Relaxed crystal structures

MoBe2 (P63/mmc), relaxed in PBEsol:
{"group": "P6_3/mmc", "cell": {"a": 4.415, "c": 7.249}, "sites": [["Mo", "4f", "1/3", "2/3", 0.0629], ["Be", "2a", 0, 0, 0], ["Be", "6h", 0.8303, 0.6606, 0.25]]}

Nb5Mo3 (Im-3m), relaxed in r2SCAN:
{"group": "Im-3m", "cell": {"a": 6.471}, "sites": [["Nb", "2a", 0, 0, 0], ["Mo", "6b", 0, 0.5, 0.5], ["Nb", "8c", 0.25, 0.25, 0.25]]}
